Relaxed point defects in Sr2SnO4 (Cmce)

Each is one defect in a periodic cell, named by the atoms that it adds and removes. Nearby atoms may have rearranged, and its site needn't be the most stable one. Unless it was free, the lattice is the bulk crystal's, which may come from another functional.

Mn in place of one Sn atom (MnO48Sn11Sr24, charge +3, atomic moments summing to 2 μB), loosely relaxed in r2SCAN:
84
Lattice="0 0 -11.6118 8.5783 6.2671 -5.8059 8.5783 -6.2671 -5.8059" pbc="T T T"
O 15.823 -0.093 -21.876
Sn 14.32 0.034 -20.347
O 14.391 -2.007 -20.186
O 12.891 0.212 -18.888
O 15.733 0.213 -18.88
O 11.441 -2.03 -17.71
Sr 14.316 -1.827 -17.539
Sn 11.46 0 -17.418
Mn 8.572 6.261 -17.412
O 8.568 -4.375 -17.337
Sr 8.57 1.836 -17.338
Sr 14.324 1.828 -17.311
O 11.452 2.035 -17.139
O 7.148 -0.219 -15.98
O 10.012 -0.196 -15.976
O 12.886 -0.212 -15.95
O 15.729 -0.232 -15.952
O 11.353 -4.221 -14.857
O 5.811 -4.214 -14.834
O 8.562 2.029 -14.776
Sr 8.564 -4.45 -14.634
Sr 5.742 1.828 -14.569
Sr 11.406 1.838 -14.572
Sn 8.576 -0.011 -14.523
Sn 14.31 -0.03 -14.498
Sr 8.566 4.443 -14.499
Sr 5.734 -1.837 -14.429
Sr 11.397 -1.838 -14.427
O 8.59 -2.053 -14.286
O 7.137 0.161 -13.073
O 10.011 0.177 -13.072
O 12.883 0.169 -13.064
O 15.815 0.074 -12.962
O 4.263 0.163 -13.048
O 8.588 4.235 -11.915
O 5.727 -2.046 -11.822
O 11.421 -2.047 -11.823
Sr 8.583 -1.838 -11.676
Sn 8.577 -6.266 -11.612
Sr 2.836 -1.821 -11.631
Sr 14.318 -1.831 -11.611
Sn 5.709 0.002 -11.611
Sn 11.445 0 -11.613
Sr 2.831 1.83 -11.615
Sr 8.572 1.839 -11.55
Sr 14.315 1.823 -11.597
O 5.736 2.048 -11.399
O 11.423 2.048 -11.403
O 8.567 -4.233 -11.306
O 1.333 -0.076 -10.257
O 4.27 -0.167 -10.161
O 7.143 -0.178 -10.151
O 10.018 -0.161 -10.151
O 12.893 -0.16 -10.176
O 8.567 2.052 -8.936
O 5.835 -4.264 -8.843
Sr 5.759 1.839 -8.796
Sr 11.42 1.837 -8.798
Sr 8.59 -4.444 -8.719
Sr 5.746 -1.837 -8.652
Sr 11.415 -1.828 -8.658
Sn 2.844 0.033 -8.725
Sn 8.579 0.01 -8.701
O 2.743 -2.001 -8.574
Sr 8.593 4.453 -8.59
O 8.595 -2.029 -8.447
O 5.798 4.223 -8.368
O 11.354 4.213 -8.397
O 1.426 0.233 -7.271
O 4.269 0.216 -7.274
O 7.144 0.194 -7.249
O 10.008 0.215 -7.244
O 5.698 -2.034 -6.087
Sr 2.835 -1.826 -5.909
Sr 8.586 -1.836 -5.885
O 8.598 4.371 -5.901
Sn 5.696 0.001 -5.805
Sr 2.839 1.828 -5.682
O 5.721 2.032 -5.515
O 1.422 -0.212 -4.344
O 4.264 -0.204 -4.334
O 2.765 2.008 -3.038
Sn 2.832 -0.032 -2.874
O 1.329 0.091 -1.346

Mn in place of one Sn atom (MnO48Sn11Sr24, charge +1, atomic moments summing to 3.7 μB), loosely relaxed in r2SCAN:
84
Lattice="0 0 -11.6118 8.5783 6.2671 -5.8059 8.5783 -6.2671 -5.8059" pbc="T T T"
O 15.807 -0.084 -21.864
O 14.326 2.051 -20.635
Sn 14.319 0.029 -20.345
O 14.394 -2.013 -20.148
O 12.885 0.195 -18.882
O 15.73 0.241 -18.881
O 11.433 -2.038 -17.696
Sr 14.315 -1.839 -17.527
Sn 11.454 0.002 -17.421
O 8.571 -4.345 -17.32
Sr 8.579 1.83 -17.338
Sr 14.319 1.839 -17.315
O 11.435 2.042 -17.135
O 7.146 -0.208 -15.976
O 10.01 -0.202 -15.976
O 12.885 -0.19 -15.956
O 15.731 -0.25 -15.95
O 8.576 2.029 -14.794
Sr 8.561 -4.447 -14.65
Sr 5.744 1.837 -14.577
Sr 11.399 1.837 -14.575
Sn 8.577 -0.014 -14.519
Sn 14.315 -0.03 -14.496
Sr 8.568 4.433 -14.513
Sr 5.721 -1.847 -14.433
Sr 11.426 -1.845 -14.43
O 8.583 -2.057 -14.284
O 14.324 -2.048 -14.184
O 4.269 0.195 -13.052
O 7.141 0.185 -13.076
O 10.012 0.184 -13.074
O 12.886 0.198 -13.056
O 15.808 0.072 -12.969
O 5.741 -2.044 -11.852
O 11.414 -2.043 -11.854
O 8.58 4.241 -11.94
Sr 8.578 -1.856 -11.68
Sr 2.833 -1.824 -11.647
Sr 14.32 -1.827 -11.625
Sn 5.718 0 -11.612
Sn 11.436 0.001 -11.612
Sr 2.835 1.826 -11.598
Sr 14.323 1.826 -11.577
Sr 8.578 1.857 -11.545
O 5.743 2.044 -11.369
O 11.415 2.045 -11.37
O 8.576 -4.24 -11.284
O 1.347 -0.072 -10.254
O 4.268 -0.197 -10.169
O 12.887 -0.193 -10.172
O 7.143 -0.184 -10.149
O 10.014 -0.183 -10.148
O 2.829 2.048 -9.039
O 5.827 -4.258 -8.875
O 8.571 2.057 -8.94
Sr 5.728 1.845 -8.794
Sr 11.432 1.848 -8.79
Sr 8.585 -4.434 -8.711
Sn 2.84 0.031 -8.729
Sn 8.578 0.013 -8.704
Sr 5.753 -1.836 -8.647
Sr 11.41 -1.835 -8.646
Sr 8.592 4.449 -8.574
O 2.75 -2.008 -8.543
O 8.579 -2.03 -8.432
O 1.423 0.249 -7.274
O 4.27 0.193 -7.268
O 7.145 0.201 -7.247
O 10.008 0.207 -7.248
O 5.718 -2.042 -6.087
Sr 2.838 -1.839 -5.909
Sr 8.576 -1.83 -5.887
O 8.584 4.346 -5.904
Mn 8.577 -6.266 -5.806
Sn -0.001 0 -5.806
Sn 5.7 -0.002 -5.804
Sr 2.84 1.84 -5.696
O 5.725 2.039 -5.527
O 1.426 -0.241 -4.343
O 4.27 -0.191 -4.342
O 2.759 2.014 -3.077
Sn 2.836 -0.027 -2.879
O 2.831 -2.05 -2.59
O 1.348 0.085 -1.36

Mn in place of one Sn atom (MnO48Sn11Sr24, charge -1, atomic moments summing to 3.9 μB), relaxed in r2SCAN:
84
Lattice="0 0 -11.6118 8.5783 6.2671 -5.8059 8.5783 -6.2671 -5.8059" pbc="T T T"
O 15.729 -0.1 -21.762
O 14.227 2.062 -20.606
Sn 14.3 0.02 -20.329
O 14.325 -2.033 -20.071
O 12.866 0.19 -18.868
O 15.715 0.276 -18.858
O 11.417 -2.048 -17.693
Sr 14.298 -1.847 -17.507
Sn 11.435 0 -17.417
O 8.578 -4.312 -17.297
Sr 14.3 1.847 -17.325
Sr 8.579 1.862 -17.346
O 11.414 2.049 -17.141
O 15.717 -0.276 -15.975
O 7.149 -0.217 -15.972
O 10.005 -0.219 -15.972
O 12.867 -0.185 -15.966
O 8.578 2.034 -14.81
O 14.33 2.034 -14.762
Sr 8.575 -4.482 -14.694
Sr 5.731 1.844 -14.585
Sr 11.42 1.844 -14.583
Sr 8.577 4.454 -14.558
Sn 8.577 -0.015 -14.52
Sn 14.303 -0.018 -14.505
Sr 5.699 -1.849 -14.431
Sr 11.457 -1.849 -14.433
O 8.575 -2.066 -14.275
O 14.226 -2.059 -14.228
O 15.732 0.098 -13.068
O 4.302 0.228 -13.061
O 7.153 0.209 -13.073
O 10.002 0.205 -13.075
O 12.856 0.231 -13.06
O 8.576 4.243 -11.979
O 5.783 -2.042 -11.877
O 11.374 -2.041 -11.88
Sr 8.577 -1.87 -11.684
Sr 2.75 -1.796 -11.664
Sr 14.403 -1.796 -11.661
Sn 8.577 -6.266 -11.612
Sn 5.727 0 -11.611
Sn 11.428 0.001 -11.612
Sr 2.752 1.796 -11.562
Sr 14.405 1.797 -11.56
Sr 8.578 1.871 -11.54
O 5.781 2.042 -11.344
O 11.372 2.042 -11.347
O 8.58 -4.241 -11.245
O 4.299 -0.23 -10.165
O 10.001 -0.207 -10.151
O 12.854 -0.227 -10.164
O 1.422 -0.098 -10.155
O 7.152 -0.205 -10.149
O 2.927 2.06 -8.994
O 8.579 2.067 -8.948
Sr 5.698 1.849 -8.792
Sr 11.457 1.849 -8.793
Sr 8.576 -4.455 -8.667
Sn 2.852 0.019 -8.72
Sn 8.578 0.015 -8.704
Sr 5.733 -1.843 -8.64
Sr 11.423 -1.843 -8.641
O 2.827 -2.033 -8.463
Sr 8.58 4.484 -8.53
O 8.579 -2.033 -8.414
O 4.289 0.187 -7.259
O 7.151 0.219 -7.251
O 10.006 0.217 -7.252
O 1.438 0.275 -7.249
O 5.741 -2.048 -6.082
Sr 8.576 -1.861 -5.878
Sr 2.856 -1.847 -5.899
O 8.577 4.313 -5.926
Sn 5.72 0 -5.807
Sr 2.857 1.848 -5.716
O 5.739 2.048 -5.532
O 1.441 -0.275 -4.367
O 4.289 -0.19 -4.356
O 2.831 2.034 -3.153
Sn 2.854 -0.019 -2.895
O 2.927 -2.061 -2.618
O 1.426 0.102 -1.462
Mn -0.001 0 0

Mn in place of one Sn atom (MnO48Sn11Sr24, charge -3, atomic moments summing to 4 μB), loosely relaxed in r2SCAN:
84
Lattice="0 0 -11.6118 8.5783 6.2671 -5.8059 8.5783 -6.2671 -5.8059" pbc="T T T"
O 15.702 -0.108 -21.751
O 14.188 2.075 -20.63
Sn 14.3 0.021 -20.323
O 14.338 -2.047 -20.038
O 15.737 0.314 -18.872
O 12.893 0.209 -18.848
O 11.464 -2.058 -17.721
Sr 14.276 -1.853 -17.508
Sn 11.44 0 -17.419
Sr 8.587 1.797 -17.32
Sr 14.308 1.85 -17.33
O 8.584 -4.103 -17.238
O 11.436 2.058 -17.114
O 15.69 -0.306 -16.008
O 9.996 -0.232 -15.98
O 7.117 -0.226 -15.936
O 12.846 -0.206 -15.942
O 8.569 2.038 -14.798
O 14.304 2.052 -14.808
Sr 8.593 -4.471 -14.739
Sr 5.741 1.842 -14.58
Sr 11.433 1.843 -14.58
Sr 8.564 4.448 -14.584
Sn 8.579 -0.026 -14.502
Sn 14.299 -0.014 -14.513
Sr 11.451 -1.851 -14.423
Sr 5.684 -1.85 -14.425
O 8.585 -2.084 -14.217
O 14.208 -2.07 -14.209
O 15.729 0.124 -13.117
O 10.032 0.221 -13.089
O 4.321 0.255 -13.087
O 7.17 0.227 -13.042
O 12.876 0.266 -13.041
O 8.588 4.244 -12.028
O 5.807 -2.056 -11.906
O 11.377 -2.053 -11.901
Sr 8.567 -1.881 -11.67
Sr 2.674 -1.807 -11.665
Sr 14.464 -1.804 -11.668
Sn 5.714 0 -11.612
Sn 11.441 0.002 -11.612
Sr 2.693 1.804 -11.556
Sr 14.483 1.808 -11.561
Sr 8.589 1.882 -11.556
O 5.778 2.054 -11.322
O 11.345 2.057 -11.316
O 8.569 -4.243 -11.196
O 4.278 -0.26 -10.183
O 9.985 -0.223 -10.182
O 12.834 -0.256 -10.138
O 7.122 -0.225 -10.135
O 1.425 -0.129 -10.106
O 2.936 2.071 -9.016
O 8.562 2.084 -9.008
Sr 11.473 1.85 -8.797
Sr 5.707 1.852 -8.8
Sn 2.856 0.015 -8.711
Sn 8.576 0.026 -8.722
Sr 8.586 -4.448 -8.639
Sr 5.716 -1.843 -8.642
Sr 11.41 -1.841 -8.643
Sr 8.565 4.472 -8.484
O 2.862 -2.051 -8.417
O 8.594 -2.038 -8.428
O 4.309 0.212 -7.282
O 10.037 0.23 -7.288
O 7.159 0.229 -7.244
O 1.465 0.302 -7.215
O 5.719 -2.057 -6.108
O 8.571 4.103 -5.984
Sr 2.848 -1.85 -5.895
Sr 8.567 -1.797 -5.905
Sn -0.001 0 -5.806
Sn 5.715 0.001 -5.806
Sr 2.878 1.854 -5.717
O 5.694 2.059 -5.501
O 1.418 -0.312 -4.352
O 4.263 -0.21 -4.376
O 2.823 2.048 -3.188
Sn 2.855 -0.019 -2.901
O 2.961 -2.074 -2.596
O 1.454 0.112 -1.473
Mn 0 0 0

Mn in place of one Sn atom (MnO48Sn11Sr24, charge -2, atomic moments summing to 4.8 μB), relaxed in r2SCAN:
84
Lattice="0 0 -11.6118 8.5783 6.2671 -5.8059 8.5783 -6.2671 -5.8059" pbc="T T T"
O 15.707 -0.113 -21.735
O 14.195 2.064 -20.603
Sn 14.295 0.015 -20.321
O 14.31 -2.043 -20.04
O 12.871 0.199 -18.861
O 15.718 0.295 -18.856
O 11.441 -2.041 -17.702
Sr 14.288 -1.855 -17.502
Sn 11.437 0 -17.417
Sr 8.581 1.796 -17.325
Sr 14.299 1.854 -17.332
O 8.582 -4.103 -17.243
O 11.436 2.041 -17.137
O 15.705 -0.296 -15.992
O 7.133 -0.212 -15.951
O 10.01 -0.216 -15.963
O 12.858 -0.198 -15.963
O 8.577 2.027 -14.784
O 14.299 2.045 -14.796
Sr 8.579 -4.471 -14.741
Sr 5.725 1.844 -14.582
Sr 11.434 1.844 -14.58
Sr 8.575 4.451 -14.584
Sn 8.578 -0.02 -14.505
Sn 14.295 -0.014 -14.516
Sr 5.689 -1.851 -14.431
Sr 11.464 -1.851 -14.431
O 8.578 -2.06 -14.236
O 14.203 -2.063 -14.229
O 15.713 0.12 -13.109
O 4.31 0.248 -13.069
O 7.155 0.219 -13.062
O 10.012 0.214 -13.073
O 12.856 0.251 -13.057
O 8.582 4.245 -12.01
O 5.8 -2.041 -11.895
O 11.36 -2.041 -11.895
Sr 8.574 -1.878 -11.665
Sr 2.677 -1.806 -11.67
Sr 14.473 -1.805 -11.67
Sn 5.716 0.001 -11.612
Sn 11.439 0 -11.611
Sr 2.682 1.806 -11.551
Sr 14.478 1.807 -11.552
Sr 8.581 1.879 -11.555
O 5.795 2.042 -11.332
O 11.354 2.042 -11.331
O 8.574 -4.245 -11.215
O 4.299 -0.25 -10.167
O 7.143 -0.214 -10.151
O 10 -0.217 -10.163
O 12.845 -0.248 -10.155
O 1.442 -0.12 -10.114
O 2.95 2.064 -8.993
O 8.575 2.062 -8.984
Sr 5.691 1.852 -8.797
Sr 11.467 1.851 -8.796
Sn 2.861 0.014 -8.709
Sn 8.577 0.021 -8.719
Sr 8.579 -4.451 -8.642
Sr 5.72 -1.844 -8.646
Sr 11.429 -1.843 -8.645
Sr 8.576 4.474 -8.484
O 2.856 -2.044 -8.427
O 8.579 -2.026 -8.438
O 4.297 0.2 -7.261
O 7.145 0.216 -7.261
O 10.021 0.213 -7.273
O 1.45 0.296 -7.232
O 5.719 -2.04 -6.089
O 8.573 4.102 -5.981
Sr 2.856 -1.854 -5.89
Sr 8.574 -1.796 -5.896
Sn -0.001 0 -5.806
Sn 5.718 0.001 -5.806
Sr 2.866 1.856 -5.719
O 5.714 2.042 -5.525
O 1.438 -0.294 -4.368
O 4.284 -0.198 -4.363
O 2.845 2.044 -3.182
Sn 2.86 -0.015 -2.903
O 2.96 -2.064 -2.62
O 1.448 0.115 -1.488
Mn -0.001 -0.001 0

Mn in place of one Sn atom (MnO48Sn11Sr24, atomic moments summing to 2.9 μB), loosely relaxed in r2SCAN:
84
Lattice="0 0 -11.6118 8.5783 6.2671 -5.8059 8.5783 -6.2671 -5.8059" pbc="T T T"
O 15.806 -0.083 -21.852
O 14.306 2.056 -20.635
Sn 14.323 0.031 -20.349
O 14.387 -2.014 -20.136
O 12.884 0.194 -18.884
O 15.729 0.254 -18.881
O 11.441 -2.038 -17.706
Sr 14.311 -1.841 -17.521
Sn 11.452 0.001 -17.418
O 8.575 -4.322 -17.313
Sr 14.316 1.841 -17.31
Sr 8.578 1.851 -17.336
O 11.437 2.041 -17.134
O 15.729 -0.26 -15.954
O 7.144 -0.218 -15.974
O 10.011 -0.217 -15.974
O 12.886 -0.185 -15.955
O 8.575 2.027 -14.796
Sr 8.576 -4.451 -14.688
O 14.39 2.015 -14.696
Sr 5.74 1.836 -14.58
Sr 11.409 1.836 -14.581
Sr 8.579 4.439 -14.551
Sn 8.577 -0.018 -14.521
Sn 14.324 -0.03 -14.488
Sr 5.715 -1.847 -14.43
Sr 11.442 -1.846 -14.429
O 8.578 -2.06 -14.273
O 14.291 -2.055 -14.198
O 7.14 0.191 -13.077
O 10.011 0.192 -13.074
O 12.885 0.209 -13.054
O 15.802 0.076 -12.982
O 4.266 0.206 -13.05
O 8.58 4.244 -11.963
O 5.757 -2.044 -11.859
O 11.399 -2.042 -11.858
Sr 8.578 -1.865 -11.679
Sr 2.763 -1.819 -11.637
Sr 14.389 -1.82 -11.636
Sn 5.714 -0.001 -11.611
Sn 11.44 0.001 -11.612
Sr 2.766 1.821 -11.584
Sr 14.391 1.82 -11.585
Sr 8.577 1.866 -11.54
O 5.757 2.043 -11.369
O 11.398 2.045 -11.368
O 8.576 -4.244 -11.263
O 4.269 -0.208 -10.171
O 12.89 -0.204 -10.175
O 1.352 -0.075 -10.242
O 7.143 -0.191 -10.149
O 10.015 -0.189 -10.147
O 2.862 2.055 -9.023
O 8.577 2.061 -8.945
Sr 5.713 1.846 -8.799
Sr 11.439 1.848 -8.797
Sr 8.575 -4.44 -8.676
Sn 2.832 0.03 -8.737
Sn 8.578 0.017 -8.704
Sr 5.745 -1.835 -8.647
Sr 11.415 -1.835 -8.649
O 2.766 -2.014 -8.526
Sr 8.578 4.454 -8.538
O 8.581 -2.026 -8.425
O 4.269 0.188 -7.269
O 7.144 0.216 -7.25
O 1.426 0.26 -7.269
O 10.01 0.217 -7.249
O 5.715 -2.04 -6.093
Sr 8.576 -1.851 -5.884
Sr 2.84 -1.84 -5.911
O 8.58 4.321 -5.912
Sn -0.001 0 -5.806
Sn 5.703 -0.001 -5.806
Sr 2.843 1.842 -5.699
O 5.716 2.039 -5.522
O 1.427 -0.254 -4.343
O 4.27 -0.191 -4.341
O 2.768 2.015 -3.086
Sn 2.832 -0.03 -2.875
O 2.852 -2.054 -2.588
O 1.35 0.084 -1.372
Mn -0.001 0 0

Mn in place of one Sn atom (MnO48Sn11Sr24, charge +2, atomic moments summing to 2.9 μB), loosely relaxed in r2SCAN:
84
Lattice="0 0 -11.6118 8.5783 6.2671 -5.8059 8.5783 -6.2671 -5.8059" pbc="T T T"
O 15.822 -0.088 -21.875
Sn 14.31 0.034 -20.338
O 14.399 -2.006 -20.177
O 12.884 0.208 -18.884
O 15.727 0.224 -18.879
O 11.446 -2.035 -17.702
Sr 14.319 -1.833 -17.535
Sn 11.456 0.001 -17.416
O 8.569 -4.361 -17.322
Sr 8.576 1.83 -17.336
Sr 14.317 1.832 -17.31
O 11.451 2.036 -17.128
O 7.15 -0.208 -15.982
O 10.009 -0.204 -15.974
O 12.891 -0.215 -15.948
O 15.737 -0.239 -15.943
O 11.351 -4.219 -14.865
O 5.795 -4.219 -14.841
O 8.58 2.034 -14.778
Sr 8.566 -4.439 -14.616
Sr 5.759 1.828 -14.576
Sr 11.395 1.829 -14.575
Sn 8.574 -0.012 -14.521
Sn 14.314 -0.032 -14.496
Sr 8.577 4.433 -14.482
Sr 5.746 -1.84 -14.428
Sr 11.391 -1.831 -14.425
O 11.312 4.263 -14.38
O 8.585 -2.058 -14.286
O 4.267 0.177 -13.056
O 7.141 0.174 -13.074
O 10.014 0.178 -13.075
O 12.892 0.177 -13.057
O 15.828 0.073 -12.952
O 8.586 4.236 -11.917
O 5.724 -2.049 -11.832
O 11.427 -2.047 -11.839
Sr 8.576 -1.842 -11.679
Sr 2.862 -1.837 -11.628
Sr 14.288 -1.839 -11.618
Sn 5.716 -0.001 -11.613
Sn 11.439 0.002 -11.611
Sr 2.867 1.84 -11.608
Sr 14.292 1.837 -11.597
Sr 8.578 1.842 -11.546
O 5.728 2.047 -11.383
O 11.431 2.05 -11.391
O 8.568 -4.236 -11.305
O 1.327 -0.072 -10.272
O 4.263 -0.176 -10.167
O 10.014 -0.173 -10.15
O 12.888 -0.175 -10.168
O 7.141 -0.177 -10.149
O 8.571 2.058 -8.939
O 5.845 -4.262 -8.844
Sr 5.764 1.832 -8.797
Sr 11.408 1.841 -8.795
Sr 8.578 -4.431 -8.74
Sn 2.84 0.033 -8.728
Sn 8.581 0.012 -8.703
Sr 5.759 -1.828 -8.647
Sr 11.396 -1.828 -8.646
Sr 8.589 4.439 -8.607
O 8.576 -2.033 -8.448
O 5.804 4.22 -8.362
O 11.363 4.22 -8.385
O 1.418 0.24 -7.281
O 4.264 0.218 -7.276
O 7.145 0.203 -7.25
O 10.005 0.206 -7.242
O 5.7 -2.035 -6.094
Sr 2.838 -1.831 -5.914
Sr 8.578 -1.829 -5.891
O 8.587 4.362 -5.901
Mn 8.577 -6.266 -5.806
Sn -0.001 0 -5.806
Sn 5.699 0 -5.808
Sr 2.834 1.834 -5.689
O 5.711 2.036 -5.521
O 1.427 -0.224 -4.344
O 4.271 -0.204 -4.34
O 2.754 2.007 -3.047
Sn 2.845 -0.033 -2.886
O 1.333 0.087 -1.349
